Relaxed point defects in Mg2GeO4 (Pnma)

Each is one defect in a periodic cell, named by the atoms that it adds and removes. Nearby atoms may have rearranged, and its site needn't be the most stable one. Unless it was free, the lattice is the bulk crystal's, which may come from another functional.

Cu in place of one Mg atom (CuGe40Mg79O160, charge +1, atomic moments summing to 1.9 μB), relaxed in r2SCAN:
280
Lattice="-10.2929 -6.0233 9.8262 10.2929 -6.0233 9.8262 0 6.0233 14.7394" pbc="T T T"
Cu 0 0 0
Mg -2.352 -1.497 2.493
O 0.942 -1.494 3.881
Mg 2.843 -1.506 4.885
Mg 0 0 4.93
O -3.447 -2.897 6.066
O 1.7 -2.898 6.2
O -0.625 -1.508 6.234
O 1.7 -0.117 6.206
Ge 0.981 -1.51 7.057
Mg -5.14 -3.01 7.37
Mg 5.146 -3.013 7.367
Mg -2.311 -1.505 7.402
Ge -0.98 -4.517 7.678
Ge -0.98 1.509 7.678
O -4.201 -1.505 8.388
O 0.628 -4.517 8.495
O -1.699 -3.124 8.525
O -1.7 0.117 8.524
O 0.628 1.507 8.497
O -4.517 -4.518 8.698
O 5.782 -4.524 8.693
O 3.453 -3.127 8.663
O 3.452 0.108 8.665
O 0.948 -1.507 8.806
Ge -6.118 -4.516 9.517
Ge 4.168 -4.52 9.512
Mg 0 -6.023 9.826
Mg -0.001 -3.013 9.824
Mg 2.836 -1.508 9.791
Mg -0.001 -0.003 9.821
Mg -0.001 3.009 9.822
Mg -2.828 -4.516 9.862
Mg 7.426 -4.513 9.883
Ge -4.167 -1.506 10.138
O -0.945 -4.517 10.843
O -0.944 1.51 10.842
O -3.45 -6.134 10.987
O 6.847 -6.139 10.986
O -3.45 -2.901 10.985
O 6.858 -2.897 10.987
O -5.776 -1.51 10.957
O 4.523 -1.508 10.956
O -3.446 -0.114 10.986
O -8.652 -6.106 11.082
O 1.701 -6.138 11.125
O 1.7 -2.898 11.12
O 1.697 -0.112 11.121
O -0.63 -1.504 11.151
O -6.103 -4.523 11.267
O 4.205 -4.517 11.26
Ge 0.978 -1.508 11.969
Mg 2.31 -4.517 12.247
Mg 2.315 1.494 12.247
Mg -2.309 -7.527 12.322
Mg -5.139 -6.022 12.287
Mg 5.132 -6.023 12.285
Mg -7.969 -4.47 12.262
Mg -5.14 -3.011 12.285
Mg 5.145 -3.011 12.285
Mg -2.312 -1.51 12.318
Mg -5.147 0 12.283
Mg 5.146 0 12.283
Ge -0.977 -4.517 12.593
Ge 9.329 -4.539 12.602
Ge -0.975 1.497 12.59
O -4.2 -7.531 13.303
O 6.083 -7.527 13.3
O -4.2 -1.505 13.302
O 6.095 -1.505 13.3
O -1.7 -5.908 13.443
O 8.601 -5.927 13.434
O -9.654 -4.53 13.41
O 0.629 -4.516 13.413
O -1.7 -3.126 13.443
O 8.599 -3.14 13.415
O -1.696 0.113 13.444
O 0.632 1.518 13.413
O -1.69 2.897 13.438
O -6.861 -5.909 13.564
O 3.445 -5.909 13.581
O -4.522 -4.522 13.611
O 5.775 -4.52 13.606
O -6.848 -3.126 13.58
O 3.45 -3.124 13.578
O 3.447 0.113 13.58
O 0.947 -7.532 13.727
O 0.945 -1.503 13.719
O 0.924 4.56 13.74
Ge -6.128 -4.523 14.426
Ge 4.168 -4.517 14.427
Ge 4.165 1.504 14.428
Mg -0.001 -9.031 14.739
Mg 2.835 -7.529 14.704
Mg -0.002 -6.021 14.736
Mg -0.001 -3.01 14.739
Mg -7.455 -1.503 14.709
Mg 2.832 -1.508 14.703
Mg 0.001 -0.002 14.74
Mg -0.011 3.003 14.721
Mg -2.833 -4.517 14.775
Mg 7.448 -4.516 14.779
Mg -2.839 1.5 14.775
Ge -4.16 -7.532 15.052
Ge 6.118 -7.528 15.051
Ge -4.166 -1.507 15.052
Ge 6.122 -1.5 15.051
O -0.944 -4.519 15.758
O 9.343 -4.514 15.751
O -0.942 1.523 15.754
O -3.438 -8.924 15.904
O -5.768 -7.531 15.867
O 4.515 -7.531 15.874
O -3.442 -6.139 15.9
O 6.844 -6.137 15.895
O -3.448 -2.9 15.9
O 6.847 -2.893 15.895
O -5.774 -1.507 15.871
O 4.516 -1.501 15.87
O -3.444 -0.114 15.9
O -3.442 3.131 15.897
O 1.699 -6.143 16.037
O -8.596 -2.902 16.038
O 1.699 -2.896 16.035
O 1.695 -0.109 16.035
O 1.684 3.145 16.024
O -0.631 4.576 16.019
O 1.682 -8.942 16.065
O -0.631 -7.535 16.07
O -0.63 -1.5 16.067
O -6.094 -4.523 16.175
O 4.202 -4.516 16.177
O 4.191 1.514 16.177
Ge 0.974 -7.527 16.887
Ge 0.978 -1.506 16.884
Ge 0.975 4.52 16.884
Mg -2.312 -7.523 17.231
Mg -5.141 -6.026 17.195
Mg 5.145 -6.021 17.198
Mg -7.979 -4.522 17.162
Mg 2.313 -4.514 17.159
Mg -5.146 -3.014 17.195
Mg 5.146 -3.009 17.197
Mg -2.313 -1.509 17.233
Mg 7.979 -1.501 17.23
Mg -5.145 -0.002 17.194
Mg 5.141 0.003 17.197
Mg 2.312 1.499 17.161
Ge -0.975 -10.543 17.508
Ge -0.978 -4.518 17.508
Ge -0.975 1.504 17.505
O -4.192 -7.537 18.214
O -4.202 -1.507 18.215
O 6.094 -1.5 18.217
O 0.63 -4.523 18.325
O 0.631 1.511 18.322
O -1.682 2.919 18.327
O 0.63 -10.599 18.373
O -1.684 -9.169 18.368
O -1.695 -5.914 18.357
O -1.699 -3.127 18.357
O 8.595 -3.121 18.354
O -1.7 0.12 18.355
O 3.442 -9.154 18.495
O 3.444 -5.909 18.492
O -4.516 -4.522 18.522
O 5.773 -4.516 18.521
O -6.847 -3.13 18.497
O 3.447 -3.123 18.492
O -6.844 0.113 18.497
O 3.442 0.116 18.492
O -4.515 1.508 18.518
O 5.768 1.507 18.525
O 3.438 2.901 18.487
O 0.942 -7.546 18.638
O -9.343 -1.509 18.641
O 0.944 -1.504 18.634
Ge -6.122 -4.523 19.341
Ge 4.166 -4.516 19.34
Ge -6.119 1.505 19.341
Ge 4.16 1.508 19.339
Mg 2.839 -7.523 19.617
Mg -7.448 -1.507 19.612
Mg 2.833 -1.506 19.617
Mg 0.011 -9.026 19.671
Mg -0.001 -6.021 19.652
Mg -2.833 -4.515 19.689
Mg 7.455 -4.52 19.683
Mg 0.001 -3.013 19.653
Mg 0.002 -0.002 19.656
Mg -2.836 1.505 19.688
Mg 0.001 3.008 19.653
Ge -4.165 -7.527 19.964
Ge -4.168 -1.506 19.965
Ge 6.128 -1.501 19.965
O -0.924 -10.583 20.652
O -0.945 -4.521 20.673
O -0.947 1.509 20.665
O -3.447 -6.136 20.812
O -3.45 -2.899 20.814
O 6.847 -2.897 20.812
O -5.775 -1.503 20.786
O 4.522 -1.501 20.781
O -3.445 -0.114 20.811
O 6.861 -0.115 20.828
O 1.696 -6.137 20.948
O 1.699 -2.897 20.949
O 1.7 -0.115 20.949
O 1.69 -8.921 20.954
O -0.632 -7.541 20.979
O -8.6 -2.883 20.977
O -0.629 -1.507 20.979
O 9.654 -1.493 20.982
O -8.601 -0.096 20.958
O -6.095 -4.518 21.092
O 4.2 -4.518 21.09
O -6.083 1.504 21.092
O 4.2 1.507 21.089
Ge 0.975 -7.521 21.802
Ge -9.329 -1.484 21.789
Ge 0.977 -1.506 21.799
Mg -2.316 -7.517 22.145
Mg 2.312 -4.513 22.073
Mg -5.145 -3.012 22.107
Mg 5.14 -3.012 22.107
Mg 7.969 -1.553 22.129
Mg -2.31 -1.507 22.145
Mg -5.133 0 22.107
Mg 5.138 -0.001 22.105
Mg 2.309 1.504 22.07
Ge -0.978 -4.516 22.423
O -4.205 -1.506 23.131
O 6.103 -1.5 23.125
O 0.629 -4.519 23.241
O -1.697 -5.911 23.271
O -1.7 -3.125 23.272
O -1.701 0.115 23.267
O 8.651 0.082 23.31
O 3.446 -5.909 23.406
O -4.524 -4.515 23.436
O 5.775 -4.514 23.435
O -6.858 -3.126 23.405
O 3.45 -3.122 23.407
O -6.847 0.115 23.406
O 3.45 0.111 23.404
O 0.944 -1.506 23.549
O 0.944 -7.533 23.55
Ge 4.167 -4.518 24.254
Mg -7.426 -1.51 24.509
Mg 2.828 -1.507 24.53
Mg 0.001 -9.033 24.57
Mg 0.001 -6.02 24.57
Mg -2.836 -4.515 24.601
Mg 0.001 -3.011 24.568
Ge -4.168 -1.503 24.88
Ge 6.118 -1.508 24.875
O -0.948 -4.516 25.586
O -3.452 -6.131 25.726
O -3.453 -2.896 25.729
O -5.782 -1.499 25.699
O 4.516 -1.505 25.694
O -0.628 -7.53 25.895
O 1.7 -6.14 25.867
O 1.699 -2.899 25.867
O -0.628 -1.507 25.897
O 4.201 -4.518 26.004
Ge 0.98 -7.532 26.714
Ge 0.98 -1.506 26.714
Mg 2.311 -4.518 26.99
Mg -5.146 -3.011 27.025
Mg 5.14 -3.013 27.022
Ge -0.981 -4.513 27.335
O -1.7 -5.906 28.186
O 0.625 -4.516 28.158
O -1.7 -3.125 28.192
O 3.447 -3.126 28.326
Mg -0.001 -6.023 29.462
Mg -2.843 -4.518 29.507
O -0.942 -4.529 30.511
Mg 2.352 -4.526 31.899

Cu in place of one Mg atom (CuGe40Mg79O160, atomic moments summing to 1 μB), relaxed in r2SCAN:
280
Lattice="-10.2929 -6.0233 9.8262 10.2929 -6.0233 9.8262 0 6.0233 14.7394" pbc="T T T"
Cu 0 0 0
Mg -2.315 -1.493 2.485
O 0.947 -1.513 3.904
Mg 0.003 -3.012 4.914
Mg 2.838 -1.504 4.885
Mg 0.002 -0.007 4.917
O -0.943 1.504 5.929
O -3.448 -2.898 6.071
O 1.698 -2.898 6.213
O -0.629 -1.507 6.242
O 1.698 -0.113 6.216
Ge 0.977 -1.507 7.062
Mg -5.147 -3.013 7.371
Mg 5.141 -3.011 7.37
Mg -2.312 -1.504 7.405
Ge -0.979 -4.515 7.681
Ge -0.977 1.51 7.681
O -4.201 -1.506 8.388
O 0.627 -4.516 8.5
O -1.7 -3.123 8.53
O -1.699 0.118 8.529
O 0.628 1.512 8.504
O -4.515 -4.515 8.697
O 5.755 -4.512 8.694
O 3.436 -3.121 8.665
O 3.448 0.116 8.67
O 0.943 -1.502 8.812
Ge -6.119 -4.518 9.52
Ge 4.153 -4.515 9.513
Mg 0 -6.023 9.826
Mg 7.442 -4.537 9.84
Mg -0.001 -3.009 9.827
Mg 2.833 -1.503 9.793
Mg -0.002 0.006 9.829
Mg -0.004 3.019 9.832
Mg -2.833 -4.516 9.864
Ge -4.166 -1.504 10.138
O -0.943 -4.515 10.845
O -0.947 1.514 10.847
O -3.437 -6.137 10.988
O 6.839 -6.139 10.987
O -3.441 -2.893 10.987
O 6.848 -2.908 10.979
O -5.773 -1.506 10.958
O 4.519 -1.508 10.956
O -3.447 -0.11 10.986
O 1.699 -6.138 11.124
O 1.698 -2.894 11.126
O 1.697 -0.107 11.127
O -8.426 -6.181 11.199
O -0.63 -1.501 11.153
O -6.07 -4.51 11.268
O 4.195 -4.519 11.264
Ge 0.976 -1.501 11.972
Mg 2.311 -4.517 12.247
Mg -2.308 -7.528 12.321
Mg -5.143 -6.024 12.287
Mg 5.141 -6.025 12.281
Mg -7.953 -4.52 12.262
Mg -5.135 -3.009 12.287
Mg 5.147 -3.015 12.279
Mg -2.31 -1.498 12.32
Mg -5.147 0 12.283
Mg 5.147 0 12.283
Mg 2.31 1.513 12.253
Ge -0.977 -4.514 12.595
Ge 9.327 -4.538 12.586
Ge -0.978 1.52 12.598
O -4.196 -7.53 13.304
O 6.091 -7.528 13.3
O -4.197 -1.501 13.303
O 6.094 -1.509 13.297
O -1.695 -5.907 13.443
O 8.594 -5.916 13.443
O -9.656 -4.532 13.406
O 0.63 -4.514 13.414
O -1.696 -3.121 13.443
O 8.604 -3.141 13.423
O -1.697 0.125 13.443
O 0.628 1.525 13.418
O -1.702 2.913 13.443
O -6.825 -5.908 13.603
O 3.445 -5.911 13.58
O -4.505 -4.513 13.612
O 5.774 -4.52 13.606
O -6.835 -3.125 13.586
O 3.448 -3.125 13.58
O 3.445 0.119 13.58
O 0.947 -7.531 13.722
O 0.944 -1.498 13.722
O 0.939 4.551 13.741
Ge -6.107 -4.513 14.439
Ge 4.168 -4.519 14.426
Ge 4.166 1.512 14.429
Mg -0.003 -9.034 14.739
Mg 2.834 -7.531 14.706
Mg 0.003 -6.021 14.738
Mg -0.001 -3.006 14.739
Mg -7.457 -1.508 14.706
Mg 2.834 -1.504 14.703
Mg 0.003 0.013 14.741
Mg -0.007 3.036 14.746
Mg -2.829 -4.516 14.778
Mg 7.46 -4.521 14.769
Mg -2.837 1.509 14.774
Ge 6.124 -7.529 15.05
Ge 6.124 -1.507 15.047
Ge -4.167 -7.529 15.054
Ge -4.167 -1.503 15.053
O -0.942 -4.514 15.758
O -0.948 1.523 15.758
O -3.447 -8.924 15.9
O -5.773 -7.528 15.875
O 4.517 -7.531 15.871
O -3.446 -6.136 15.901
O 6.845 -6.137 15.897
O -3.445 -2.895 15.901
O 6.847 -2.901 15.892
O -5.773 -1.504 15.873
O 4.517 -1.507 15.865
O -3.446 -0.11 15.9
O -3.442 3.132 15.896
O 1.692 -8.933 16.049
O 1.7 -6.142 16.038
O -8.593 -2.901 16.038
O 1.697 -2.899 16.036
O 1.699 -0.115 16.037
O 1.677 3.106 16.037
O -0.63 -7.524 16.061
O -0.63 -1.499 16.065
O -0.591 4.583 16.064
O -6.086 -4.512 16.189
O 4.2 -4.52 16.176
O 4.201 1.507 16.178
Ge 0.974 -7.532 16.884
Ge 0.976 -1.506 16.884
Ge 1.027 4.527 16.894
Mg -2.311 -7.526 17.231
Mg -5.145 -6.023 17.201
Mg 5.146 -6.025 17.195
Mg -7.979 -4.518 17.164
Mg 2.312 -4.52 17.159
Mg -5.145 -3.008 17.202
Mg 5.144 -3.015 17.19
Mg -2.312 -1.503 17.233
Mg 7.979 -1.505 17.228
Mg -5.146 0.002 17.197
Mg 5.144 -0.001 17.191
Mg 2.311 1.503 17.161
Ge -1.027 -10.551 17.498
Ge -0.977 -4.517 17.508
Ge -0.974 1.508 17.508
O -4.201 -7.53 18.214
O -4.2 -1.503 18.216
O 6.086 -1.511 18.203
O 0.591 -10.606 18.328
O 0.63 -4.524 18.328
O 0.63 1.5 18.331
O -1.692 2.909 18.344
O -1.677 -9.129 18.356
O -1.699 -5.909 18.355
O -1.697 -3.124 18.356
O 8.593 -3.122 18.354
O -1.7 0.118 18.354
O 3.442 -9.155 18.496
O 3.446 -5.913 18.492
O -4.517 -4.516 18.527
O 5.773 -4.519 18.519
O -6.847 -3.123 18.501
O 3.445 -3.128 18.491
O -6.845 0.114 18.495
O 3.446 0.113 18.491
O -4.518 1.507 18.522
O 5.773 1.505 18.517
O 3.447 2.901 18.492
O 0.948 -7.546 18.634
O -9.35 -1.504 18.637
O 0.942 -1.509 18.634
Ge -6.124 -4.516 19.345
Ge 4.167 -4.52 19.339
Ge -6.124 1.506 19.342
Ge 4.167 1.506 19.338
Mg 0.007 -9.059 19.646
Mg 2.837 -7.532 19.618
Mg -7.46 -1.502 19.623
Mg 2.829 -1.507 19.614
Mg -0.003 -6.036 19.651
Mg -2.834 -4.519 19.689
Mg 7.457 -4.516 19.686
Mg 0.001 -3.017 19.654
Mg -0.003 -0.002 19.654
Mg -2.834 1.508 19.686
Ge -4.166 -7.535 19.963
Ge -4.168 -1.504 19.966
Ge 6.107 -1.51 19.953
O -0.939 -10.574 20.651
O -0.944 -4.525 20.67
O -0.947 1.508 20.67
O -3.445 -6.142 20.812
O -3.448 -2.898 20.813
O 6.835 -2.898 20.806
O -5.774 -1.503 20.787
O 4.505 -1.51 20.78
O -3.445 -0.112 20.812
O 6.825 -0.116 20.789
O 1.702 -8.936 20.949
O 1.697 -6.148 20.949
O 1.696 -2.903 20.949
O -8.595 -0.107 20.949
O 1.695 -0.116 20.949
O -0.628 -7.549 20.974
O -8.604 -2.882 20.969
O -0.63 -1.51 20.978
O 9.656 -1.491 20.986
O -6.094 -4.514 21.095
O 4.197 -4.522 21.089
O -6.091 1.505 21.092
O 4.196 1.507 21.088
Ge 0.978 -7.543 21.794
Ge -9.327 -1.485 21.806
Ge 0.977 -1.509 21.797
Mg -2.31 -7.536 22.139
Mg 2.31 -4.525 22.072
Mg -5.147 -3.008 22.113
Mg 5.135 -3.014 22.105
Mg -2.311 -1.507 22.145
Mg 7.953 -1.503 22.13
Mg -5.141 0.002 22.112
Mg 5.142 0.001 22.105
Mg 2.308 1.504 22.071
Ge -0.977 -4.522 22.42
O -4.195 -1.505 23.129
O 6.069 -1.513 23.124
O 0.63 -4.523 23.239
O 8.426 0.158 23.194
O -1.698 -5.917 23.265
O -1.698 -3.129 23.266
O -1.699 0.114 23.268
O 3.447 -5.913 23.407
O -4.52 -4.516 23.436
O 5.773 -4.517 23.434
O -6.848 -3.115 23.413
O 3.441 -3.13 23.405
O -6.839 0.116 23.405
O 3.437 0.114 23.404
O 0.947 -7.537 23.545
O 0.943 -1.508 23.547
Ge 4.166 -4.519 24.254
Mg 2.832 -1.507 24.528
Mg 0.004 -9.042 24.56
Mg 0.002 -6.029 24.563
Mg -2.833 -4.52 24.599
Mg 0.001 -3.015 24.565
Mg -7.442 -1.486 24.552
Ge -4.153 -1.508 24.879
Ge 6.119 -1.506 24.872
O -0.943 -4.522 25.58
O -3.448 -6.139 25.722
O -3.436 -2.902 25.727
O -5.756 -1.511 25.698
O 4.515 -1.508 25.695
O -0.628 -7.535 25.888
O 1.699 -6.141 25.863
O 1.7 -2.9 25.862
O -0.627 -1.507 25.892
O 4.201 -4.517 26.004
Ge 0.976 -7.533 26.712
Ge 0.979 -1.508 26.711
Mg 2.312 -4.519 26.987
Mg -5.141 -3.012 27.022
Mg 5.147 -3.011 27.021
Ge -0.977 -4.516 27.33
O -1.698 -5.91 28.176
O 0.629 -4.516 28.15
O -1.698 -3.125 28.179
O 3.447 -3.125 28.321
Mg -0.002 -6.016 29.476
Mg -2.838 -4.519 29.507
O -0.947 -4.51 30.488
Mg 2.315 -4.53 31.907

Ag in place of one Mg atom (AgGe16Mg31O64, charge -1), relaxed in r2SCAN:
112
Lattice="0 -6.0233 -9.8262 0 6.0233 -9.8262 10.2929 -6.0233 0" pbc="T T T"
O 2.002 -0.266 -18.141
Ge 1.012 -1.568 -17.468
Mg 5.152 -3.014 -17.207
Ge 9.28 -4.491 -16.871
O 6.084 -1.51 -16.183
O 0.612 1.502 -16.078
O 8.573 -5.888 -16.012
O 8.589 -3.1 -15.98
O 5.783 -4.52 -15.868
O 3.463 -3.122 -15.904
O 3.482 0.12 -15.845
O 0.949 -1.519 -15.714
Ge 4.176 -4.512 -15.053
Mg 2.831 -1.499 -14.764
Mg 7.463 -4.512 -14.689
Mg 0 -3.012 -14.733
Mg 0.007 -0.005 -14.734
Ge 6.111 -1.515 -14.434
O 9.35 -4.52 -13.713
O 6.838 -6.137 -13.574
O 6.836 -2.9 -13.574
O 4.516 -1.515 -13.596
O 1.762 -2.848 -13.492
O 9.671 -7.543 -13.394
O 1.688 -0.101 -13.426
O 4.206 -4.518 -13.303
Ge 0.993 -1.519 -12.584
Mg 2.314 -4.484 -12.372
Mg 5.128 -6.024 -12.275
Mg 5.149 -3.011 -12.275
Mg 7.99 -1.475 -12.251
Mg 5.162 0 -12.279
Mg 2.31 1.513 -12.314
Mg 7.976 -7.496 -12.244
Ge 9.321 -4.5 -11.963
O 0.611 -4.175 -11.397
O 6.08 -7.513 -11.266
O 6.09 -1.512 -11.262
O 8.432 0.215 -11.247
O 8.52 -9.092 -11.121
O 8.58 -5.885 -11.119
O 8.59 -3.107 -11.124
O 0.628 1.507 -11.148
O 3.422 -5.902 -10.981
O 5.764 -4.523 -10.954
O 3.453 -3.119 -10.986
O 3.454 0.105 -10.982
O 3.475 2.886 -10.984
O 5.775 1.496 -10.948
O 1.077 4.333 -10.891
O 0.956 -1.451 -10.835
Ge 4.155 -4.518 -10.133
Ge 4.174 1.493 -10.13
Mg 10.231 -8.977 -9.857
Mg 2.832 -1.507 -9.859
Mg 2.852 -7.569 -9.828
Ag 0.341 -5.808 -9.825
Mg 7.456 -4.522 -9.791
Mg 10.273 -2.97 -9.805
Mg 0.018 0.034 -9.819
Mg 7.467 1.492 -9.806
Ge 6.136 -7.531 -9.516
Ge 6.133 -1.509 -9.513
O 9.209 -10.35 -8.763
O 9.336 -4.52 -8.81
O 6.833 -8.922 -8.658
O 4.537 -7.538 -8.699
O 6.845 -6.134 -8.666
O 6.84 -2.907 -8.666
O 4.522 -1.508 -8.694
O 6.849 -0.124 -8.655
O 9.662 -7.482 -8.5
O 1.684 -2.911 -8.528
O 1.72 -0.127 -8.522
O 1.709 3.061 -8.525
O 4.208 -4.506 -8.384
O 9.676 -1.645 -8.353
O 4.21 1.492 -8.38
Ge 0.971 -1.511 -7.685
Mg 5.121 -6.033 -7.37
Mg 2.322 -4.528 -7.372
Mg 5.158 -3.014 -7.372
Mg 5.156 -0.003 -7.371
Mg 2.313 1.488 -7.404
Mg 7.982 -7.529 -7.329
Mg 7.993 -1.501 -7.307
Ge 9.306 -4.504 -7.061
O 6.089 -1.503 -6.347
O 8.594 -5.91 -6.22
O 8.561 -3.143 -6.186
O 0.623 1.508 -6.242
O 5.786 -4.505 -6.053
O 3.463 -3.124 -6.071
O 3.454 0.115 -6.069
O 0.945 -1.501 -5.935
Ge 4.197 -4.503 -5.204
Mg 2.833 -1.51 -4.958
Mg 10.277 -6.021 -4.909
Mg 7.462 -4.518 -4.891
Mg 0.001 -3.013 -4.915
Ge 6.118 -1.506 -4.597
O 9.318 -4.506 -3.937
O 6.827 -6.138 -3.783
O 6.831 -2.9 -3.753
O 4.511 -1.503 -3.779
O 1.715 -2.916 -3.674
O 9.68 -7.537 -3.583
O 1.704 -0.119 -3.622
O 4.217 -4.508 -3.456
Ge 1.007 -1.535 -2.784
Mg 5.159 -3.014 -2.437
Ge 9.248 -4.447 -2.182

Ag in place of one Mg atom (AgGe16Mg31O64, charge +2, atomic moments summing to 0.9 μB), loosely relaxed in r2SCAN:
112
Lattice="0 -6.0233 -9.8262 0 6.0233 -9.8262 10.2929 -6.0233 0" pbc="T T T"
Ge 0.945 -1.53 -17.477
Mg 5.153 -3.029 -17.197
Ge 9.27 -4.517 -16.929
O 6.113 -1.527 -16.177
O 0.644 1.503 -16.098
O 8.631 -5.908 -16.04
O 8.635 -3.127 -16.04
O 5.786 -4.534 -15.871
O 3.452 -3.151 -15.896
O 3.516 0.036 -15.862
O 0.952 -1.493 -15.741
Ge 4.182 -4.54 -15.047
Mg 10.271 -6.054 -14.701
Mg 7.445 -4.53 -14.681
Mg 2.822 -1.594 -14.728
Ge 6.132 -1.524 -14.426
O 9.355 -4.516 -13.741
O 6.836 -6.152 -13.579
O 6.851 -2.91 -13.573
O 4.52 -1.514 -13.616
O 9.66 -7.538 -13.403
O 1.694 -2.895 -13.443
O 1.694 -0.118 -13.447
O 4.199 -4.534 -13.293
Ge 0.975 -1.505 -12.584
Mg 5.134 -6.045 -12.29
Mg 2.281 -4.515 -12.337
Mg 5.148 -3.024 -12.284
Mg 5.154 -0.02 -12.273
Mg 2.301 1.506 -12.317
Mg 7.975 -7.525 -12.246
Mg 7.975 -1.504 -12.245
Ge 9.314 -4.508 -11.984
O 6.079 -7.533 -11.272
O 6.086 -1.525 -11.269
O 0.604 -4.512 -11.163
O 0.626 1.516 -11.163
O 8.569 -9.146 -11.132
O 8.588 -5.897 -11.135
O 8.594 -3.12 -11.131
O 8.568 0.122 -11.132
O 3.414 -5.933 -10.977
O 3.417 -3.133 -10.982
O 3.45 0.103 -10.998
O 5.773 1.491 -10.963
O 3.449 2.871 -11.006
O 5.748 -4.534 -10.925
O 0.944 -1.501 -10.835
O 0.956 4.535 -10.824
Ge 4.128 -4.532 -10.167
Ge 4.17 1.488 -10.142
Mg 10.239 -9.013 -9.864
Mg 2.87 -7.599 -9.902
Mg 2.848 -1.477 -9.885
Mg 10.233 0.004 -9.871
Mg 10.29 -6.005 -9.848
Mg 7.469 -4.525 -9.803
Mg 10.289 -3.009 -9.846
Mg 7.436 1.5 -9.811
Ge 6.126 -7.539 -9.524
Ge 6.125 -1.517 -9.523
O 9.342 -10.534 -8.834
O 9.358 -4.506 -8.817
O 6.852 -8.923 -8.667
O 4.518 -7.525 -8.696
O 6.839 -6.137 -8.672
O 6.843 -2.917 -8.672
O 4.517 -1.536 -8.694
O 6.852 -0.131 -8.667
O 1.664 -2.848 -8.56
O 9.652 -7.515 -8.513
O 1.643 -6.085 -8.495
O 9.67 -1.489 -8.51
O 1.702 -0.1 -8.539
O 1.727 3.178 -8.536
O 4.161 -4.541 -8.365
O 4.2 1.497 -8.392
Ge 0.942 -1.445 -7.671
Mg 5.21 -6.067 -7.373
Ag 2.336 -4.542 -7.364
Mg 5.21 -3.009 -7.386
Mg 5.144 -0.009 -7.375
Mg 2.33 1.516 -7.397
Mg 7.979 -7.518 -7.34
Mg 7.975 -1.514 -7.342
Ge 9.319 -4.513 -7.068
O 6.093 -1.517 -6.357
O 0.635 1.514 -6.253
O 8.597 -5.905 -6.22
O 8.603 -3.116 -6.222
O 5.776 -4.511 -6.063
O 3.396 -3.214 -6.091
O 3.452 0.096 -6.074
O 0.944 -1.513 -5.929
Ge 4.227 -4.571 -5.183
Mg 10.266 -8.996 -4.877
Mg 10.29 -6.011 -4.908
Mg 7.48 -4.526 -4.875
Mg 10.283 -3.017 -4.904
Mg 2.799 -1.456 -4.914
Ge 6.131 -1.524 -4.607
O 9.343 -4.518 -3.906
O 6.834 -6.139 -3.767
O 6.844 -2.917 -3.762
O 4.508 -1.553 -3.819
O 9.662 -7.512 -3.572
O 1.691 -2.885 -3.619
O 1.699 -0.115 -3.62
O 4.199 -4.53 -3.459
Ge 0.975 -1.496 -2.752
Mg 5.165 -3.029 -2.453
Ge 9.291 -4.51 -2.16
